Relaxed surfaces of MnPd15S15As (P1)

Miller indices refer to the conventional cell with roughly a = 9.3 Å, b = 9.3 Å, c = 9.2 Å, alpha = 60.4°, beta = 60.4°, gamma = 59.3°. A slab's termination, or an adsorbate's site, needn't be the most stable one. Unless it was free, the lattice is the bulk crystal's, which may come from another functional.

A (111) slab (2 As, 2 Mn, 30 Pd and 30 S atoms, net moment 9.4 μB), relaxed in r2SCAN with the first 26 atoms held:
64
Lattice="9.178 0 0 -4.5865 8.1011 0 0 0 28.7712" pbc="T T F"
S 2.262 4.69 11.459
Pd 4.607 5.103 11.806
S -0.432 0.884 11.927
S 5.22 1.006 11.917
Pd -1.15 3.173 11.942
Pd -0.884 7.247 11.903
As -2.222 5.302 12.342
Pd 2.365 7.789 12.799
S 2.328 2.195 13.197
Pd 1.046 0.242 13.632
Mn 4.671 2.564 13.617
Pd 1.276 4.29 13.558
S 0.579 6.544 13.632
S 4.124 6.523 13.646
S 6.996 2.813 14.054
Pd -2.222 5.038 14.717
S -2.222 7.29 15.273
Pd 0.067 7.72 15.619
Pd -0.894 1.727 15.718
S 0.59 3.568 15.693
S 4.125 3.607 15.698
Pd 3.389 5.831 15.772
S 2.366 7.927 16.135
Pd 2.363 2.317 16.532
S -2.215 4.789 17.088
Pd -3.203 6.93 17.379
Pd 1.572 7.911 7.588
S 7.06 1.906 7.722
S -0.434 6.579 8.017
S 5.071 6.453 8.078
Pd 0.068 2.267 8.407
Pd 3.599 4.679 8.403
Pd 3.475 0.608 8.467
S 2.377 2.705 8.53
Pd -2.244 5.197 8.841
S 2.333 7.652 9.68
Pd 5.955 1.725 9.814
S -0.544 3.967 9.807
S 5.25 3.977 9.827
Pd 0.977 5.753 9.787
Pd 4.659 7.785 9.955
S 2.312 0.153 10.364
Pd 2.317 2.417 10.882
S 0.607 1.055 17.397
S 4.125 1.062 17.373
Pd 5.575 2.919 17.418
Pd 0.087 4.961 17.579
S 2.404 5.429 17.913
Pd 2.378 7.715 18.472
S 6.909 1.866 18.963
Pd 0.024 2.367 19.297
Pd 3.483 0.376 19.489
S -0.47 6.157 19.526
S 5.298 6.215 19.513
Pd 3.748 4.384 19.637
As 2.341 2.439 19.909
Pd -2.186 4.926 20.443
Mn 0.156 0.096 20.725
Pd 5.823 1.481 20.908
S 2.372 7.503 20.874
Pd 1.125 5.49 20.988
S -0.325 3.683 21.218
S 5.214 3.634 21.268
S 2.36 0.921 21.563

A (111) slab (2 As, 2 Mn, 30 Pd and 30 S atoms, net moment 9.4 μB), relaxed in r2SCAN with the first 28 atoms held:
64
Lattice="9.178 0 0 -4.5865 8.1011 0 0 0 28.8775" pbc="T T F"
S -0.432 0.884 11.371
S 5.22 1.006 11.361
Pd -1.15 3.173 11.386
As -2.222 5.302 11.785
Pd 2.365 7.789 12.242
S 2.328 2.195 12.641
Pd 1.276 4.29 13.002
Pd 1.046 0.242 13.076
Mn 4.671 2.564 13.061
S 0.579 6.544 13.076
S 4.124 6.523 13.09
S 6.996 2.813 13.498
Pd -2.222 5.038 14.161
S -2.222 7.29 14.717
S 0.59 3.568 15.136
S 4.125 3.607 15.142
Pd 0.067 7.72 15.063
Pd -0.894 1.727 15.162
Pd 3.389 5.831 15.215
S 2.366 7.927 15.579
Pd 2.363 2.317 15.976
S -2.215 4.789 16.532
S 4.115 1.065 16.85
Pd -3.203 6.93 16.823
S 0.614 1.056 16.86
Pd 5.588 2.904 16.874
Pd 0.091 4.94 16.999
S 2.384 5.415 17.313
S 7.146 1.2 7.368
S 5.059 6.41 7.538
S -0.538 6.534 7.471
Pd 3.388 0.566 7.892
Pd 0.058 2.119 7.915
Pd 3.58 4.639 7.864
S 2.326 2.68 7.962
Pd -2.265 5.167 8.29
S 2.414 7.759 8.827
Pd 0.961 5.804 9.101
S -0.541 3.954 9.22
Pd 5.882 1.662 9.278
S 5.232 3.925 9.275
Pd 4.686 7.751 9.432
S 2.333 0.129 9.835
Pd 2.311 2.404 10.318
S 2.243 4.698 10.848
Pd 4.605 5.107 11.232
Pd -0.849 7.215 11.338
Pd 2.367 7.694 17.906
S 6.931 1.844 18.412
Pd 0.031 2.336 18.784
Pd 3.764 4.401 18.943
S 5.295 6.225 18.942
Pd 3.413 0.318 18.979
S -0.471 6.115 18.969
As 2.387 2.468 19.181
Pd -2.189 4.936 19.905
Mn 0.092 0.048 20.225
Pd 5.777 1.463 20.334
S 2.316 7.471 20.299
Pd 1.12 5.443 20.439
S 5.167 3.618 20.698
S -0.345 3.652 20.686
S 2.279 0.286 21.158
Pd 3.262 2.341 21.369

A (100) slab (2 As, 2 Mn, 30 Pd and 30 S atoms, net moment 9 μB), relaxed in r2SCAN with the first 26 atoms held:
64
Lattice="9.2103 0 0 -4.5891 8.0996 0 0 0 29.1658" pbc="T T F"
Pd 2.269 0.043 11.729
S 2.283 2.295 12.303
Pd -0.007 2.749 12.653
Pd 5.562 4.801 12.721
S 4.077 6.651 12.729
S 0.541 6.677 12.754
Pd 5.873 0.797 12.861
S 6.902 2.911 13.174
Pd 2.306 5.397 13.59
S -2.267 7.881 14.051
Pd 3.353 1.897 14.363
S 4.066 4.112 14.402
S 0.543 4.156 14.474
Pd -0.944 5.989 14.457
Mn 4.641 7.928 14.692
S 6.948 0.405 14.972
Pd 6.93 2.694 15.495
S -2.296 4.947 16.077
Pd 4.595 5.327 16.411
S 4.149 1.241 16.484
S 0.53 1.185 16.578
Pd 1.285 3.429 16.591
Pd 1.013 7.462 16.574
S 2.307 5.533 16.966
Pd -2.25 8.062 17.366
S 6.899 2.496 17.812
S 2.067 3.377 7.206
Pd 2.153 5.6 7.99
Mn 3.694 2.309 8.362
S 2.192 7.811 8.576
S -0.508 4.229 8.862
Pd 0.891 2.357 8.978
S 5.138 4.154 9.005
Pd -0.042 8.049 9.146
S 2.21 0.349 9.33
Pd -3.438 6.336 9.281
Pd 6.952 2.878 9.72
S 2.265 5.38 10.253
Pd 3.295 7.445 10.628
S -0.562 1.603 10.659
As 5.22 1.626 10.736
Pd 3.635 3.462 10.75
Pd -0.008 5.498 10.764
S -2.274 5.895 11.199
Pd -1.247 4.527 18.181
S -0.526 6.766 18.226
As 5.148 6.819 18.231
Pd 8.206 0.576 18.294
Pd 4.631 2.677 18.298
S 2.312 3.035 18.694
Pd 2.259 5.305 19.29
S 2.206 7.571 19.756
Pd -0.055 8.039 20.164
Pd 0.935 1.907 20.284
S -0.489 3.798 20.274
S 5.251 3.853 20.255
Pd -3.344 6.087 20.37
S 2.266 0.014 20.805
Pd 6.963 2.582 21.186
S 2.421 5.029 21.616
Pd 3.469 7.118 21.584
Pd 3.695 3.151 21.722
S -0.543 1.191 21.938
S 5.092 1.314 21.961

A (001) slab (2 As, 2 Mn, 30 Pd and 30 S atoms, net moment 8.7 μB), relaxed in r2SCAN with the first 28 atoms held:
64
Lattice="9.178 0 0 4.5583 8.1004 0 0 0 28.8414" pbc="T T F"
S 2.267 3.298 11.521
S 5.111 7.048 11.948
Pd 8.223 0.774 11.974
Mn 4.609 3.035 12.014
Pd 7.966 4.817 11.991
S 8.612 7.061 11.952
S 6.934 2.714 12.402
Pd 2.301 0.221 12.814
S 11.379 5.805 13.24
Pd 10.392 3.701 13.608
S 9.706 1.449 13.688
S 4.063 1.457 13.726
Pd 4.545 5.626 13.749
Pd 10.084 7.689 13.681
As 6.895 5.196 14.124
Pd 6.894 2.881 14.718
S 6.902 0.575 15.323
Pd 9.207 0.192 15.63
S 4.063 4.408 15.728
S 9.696 4.428 15.743
Pd 3.328 2.175 15.832
Pd 8.233 6.295 15.789
S 2.322 0.066 16.185
Pd 11.482 5.649 16.612
S 6.894 3.157 17.02
Pd 5.913 1.06 17.429
Pd 5.576 5.065 17.425
S 4.098 6.886 17.423
Pd 1.548 0.085 7.581
S 7.027 6.097 7.739
S 8.733 1.433 8.059
S 5.052 1.556 8.163
Pd 9.229 5.733 8.38
Pd 3.582 3.332 8.457
Pd 12.615 7.405 8.515
S 11.535 5.309 8.565
Pd 6.93 2.814 8.881
S 2.308 0.358 9.676
Pd 10.16 2.266 9.791
S 8.651 4.046 9.786
S 5.247 4.068 9.845
Pd 5.893 6.315 9.827
Pd 4.616 0.164 9.988
S 11.421 7.839 10.412
Pd 11.446 5.581 10.931
S 9.752 6.947 17.519
Pd 9.182 2.992 17.568
S 2.323 2.586 17.961
Pd 2.319 0.303 18.51
S 6.895 6.14 19.006
S 8.568 1.819 19.539
Mn 9.187 5.755 19.485
S 5.188 1.812 19.569
Pd 12.599 7.636 19.556
Pd 3.651 3.641 19.697
S 11.489 5.616 20.05
Pd 6.892 3.088 20.486
Pd 4.531 0.039 20.921
S 2.177 0.583 20.873
Pd 5.718 6.565 20.916
Pd 10.152 2.544 20.99
S 5.143 4.4 21.31
S 8.716 4.378 21.285
As 11.266 7.326 21.553

A (1-10) slab (3 As, 3 Mn, 45 Pd and 45 S atoms, net moment 12.3 μB), relaxed in r2SCAN with the first 36 atoms held:
96
Lattice="9.2103 0 0 -0.0011 13.3289 0 0 0 28.071" pbc="T T F"
Pd 8.266 4.989 11.422
Pd 8.209 11.663 11.488
Pd 1.285 1.671 11.729
Pd 1.284 8.289 11.753
S 6.904 9.84 12.142
S 6.899 0.21 12.207
S 6.914 3.212 12.165
S 6.944 6.778 12.158
Pd 4.627 0.074 12.705
Pd 4.595 3.336 12.656
Mn 4.641 6.454 12.713
Pd 4.614 10.015 12.688
S 2.317 0.144 13.212
S 2.307 3.191 13.23
S 2.313 9.854 13.209
S 2.359 6.77 13.27
Pd 7.975 8.344 13.614
Pd 7.942 1.71 13.678
Pd 0.973 11.667 13.907
Pd 1.013 5.003 14
S 8.687 10.147 14.902
Pd 2.302 1.654 14.982
As 5.157 3.482 15.003
S 8.699 3.512 14.99
Pd 6.961 5.049 14.993
S 5.151 6.503 15.036
S 8.77 6.602 14.99
Pd 2.341 8.359 14.998
S 5.164 10.143 14.985
Pd 6.928 11.666 14.961
S 5.162 13.195 14.996
S 8.699 13.188 14.962
Pd 3.677 11.663 16.01
Pd 3.621 5.008 16.077
Pd 5.907 1.634 16.342
Pd 5.906 8.345 16.318
S 1.99 0.715 7.303
S 2.067 2.784 7.424
S 2.127 7.274 7.424
S 2.103 9.348 7.413
Pd 5.667 8.327 7.639
Pd 9.17 9.76 8.187
Pd 9.171 3.293 8.293
Pd 0.001 6.846 8.251
Mn 9.065 0.544 8.438
S 6.81 0.149 8.513
S 6.939 3.29 8.61
S 6.96 6.723 8.603
S 6.931 9.959 8.628
Pd 3.301 1.685 9.077
Pd 3.332 8.349 9.15
Pd 5.652 4.999 9.41
Pd 5.654 11.704 9.452
Pd 6.866 1.703 10.314
S 4.087 3.47 10.303
Pd 2.339 4.99 10.326
Pd 2.36 11.719 10.323
S 4.098 6.509 10.378
Pd 6.91 8.317 10.36
S 4.096 10.19 10.392
S 4.14 13.273 10.396
S 0.58 3.491 10.477
S 0.578 6.501 10.459
As 0.569 10.159 10.47
S 0.55 13.158 10.533
S 2.354 0.108 16.75
S 2.355 6.866 16.745
S 2.305 3.202 16.765
S 2.309 9.93 16.761
Pd 0.134 6.744 17.248
Pd 9.18 10.208 17.204
Pd 0.008 3.536 17.252
Mn 0.056 13.047 17.311
S 6.9 3.204 17.782
S 6.917 6.774 17.842
S 6.856 9.891 17.838
S 6.931 0.042 17.877
Pd 3.339 1.654 18.244
Pd 3.401 8.331 18.202
Pd 5.482 4.93 18.565
Pd 5.424 11.611 18.69
Pd 8.163 1.718 19.074
Pd 8.098 8.43 19.249
Pd 8.031 5.53 19.535
S 0.592 0.08 19.648
S 4.028 3.41 19.635
S 0.251 3.668 19.633
Pd 2.336 4.99 19.647
S 4.088 6.508 19.6
S 0.716 6.773 19.631
As 0.17 10.491 19.588
S 4.115 13.265 19.717
S 3.976 10.022 19.813
Pd 2.354 11.674 19.806
Pd 7.829 12.288 19.9
Pd 1.695 8.82 20.174

A (112) slab (3 As, 3 Mn, 45 Pd and 45 S atoms, net moment 13.2 μB), relaxed in r2SCAN with the first 32 atoms held:
96
Lattice="9.178 0 0 -0.0282 13.3289 0 0 0 27.1189" pbc="T T F"
Pd 5.609 11.632 11.745
Pd 5.559 4.998 11.778
Pd 3.441 1.675 12.02
Pd 3.361 8.349 12.077
S 6.92 0.157 12.498
S 6.854 3.198 12.486
S 6.928 9.833 12.497
S 6.935 6.743 12.568
Pd 0.02 3.34 13.006
Pd 0.063 6.602 13.038
Pd 0.038 9.99 13.026
Mn 0.084 0.222 13.053
S 2.409 0.178 13.554
As 2.37 3.199 13.56
S 2.356 6.815 13.566
S 2.338 9.867 13.568
Pd 5.867 1.676 13.986
Pd 5.946 8.34 14.025
Pd 3.708 5.049 14.305
Pd 3.67 11.668 14.305
S 5.171 3.488 15.328
S 8.716 3.463 15.327
Pd 6.957 4.986 15.35
S 8.751 6.465 15.312
Pd 2.323 8.343 15.332
S 5.178 10.151 15.322
S 8.679 10.164 15.318
Pd 6.926 11.691 15.311
S 5.153 13.197 15.331
Pd 2.369 1.632 15.364
S 5.226 6.572 15.374
S 8.688 13.226 15.358
S 2.799 7.712 7.518
S 0.724 10.205 7.467
S 2.386 0.381 7.605
S 2.499 3.191 7.779
Pd 8.248 8.653 7.903
Pd 8.237 1.51 7.993
Pd 2.538 5.424 8.035
Pd 0.663 12.365 8.284
Pd 4.484 0.228 8.528
Pd 4.66 3.269 8.585
Mn 4.753 6.741 8.573
S 7.08 6.786 8.725
Pd 4.135 9.368 8.707
S 6.734 0.119 8.925
S 6.989 3.279 8.905
As 6.528 9.921 8.927
Pd 1.416 8.707 9.204
Pd 1.426 1.736 9.28
Pd 8.355 5.047 9.664
Pd 7.866 11.712 9.9
Pd 2.255 11.657 10.644
Pd 6.885 1.694 10.693
S 0.613 3.501 10.7
Pd 2.346 5.066 10.693
S 0.649 6.654 10.669
Pd 6.887 8.282 10.655
S 0.423 10.209 10.746
S 4.06 13.116 10.728
S 0.544 13.282 10.687
S 4.072 3.512 10.794
S 4.125 6.571 10.839
S 4.027 10.149 10.815
Pd 1.042 4.973 16.368
Pd 0.973 11.666 16.411
Pd 7.929 1.68 16.622
Pd 7.967 8.348 16.583
S 2.369 3.194 17.105
S 2.351 6.796 17.108
S 2.279 9.87 17.097
S 2.371 0.089 17.198
Pd 4.653 3.447 17.628
Mn 4.663 6.436 17.644
Pd 4.584 10.185 17.613
Pd 4.635 13.186 17.658
S 6.971 3.245 18.147
As 6.959 9.983 18.062
S 6.994 0.085 18.152
S 6.943 6.858 18.203
Pd 1.325 8.317 18.604
Pd 1.425 1.706 18.669
Pd 8.315 5.037 18.884
Pd 8.341 11.701 18.964
Pd 7.9 1.64 19.538
Pd 7.815 8.452 19.633
S 4.214 3.9 19.879
S 4.122 10.645 19.851
Pd 2.034 11.689 19.945
S 4.156 12.704 19.881
S 0.426 3.382 20.008
Pd 2.141 4.987 20.025
S 4.238 5.96 19.965
S 0.48 6.62 20.029
S 0.447 9.987 20.07
S 0.528 0.154 20.215
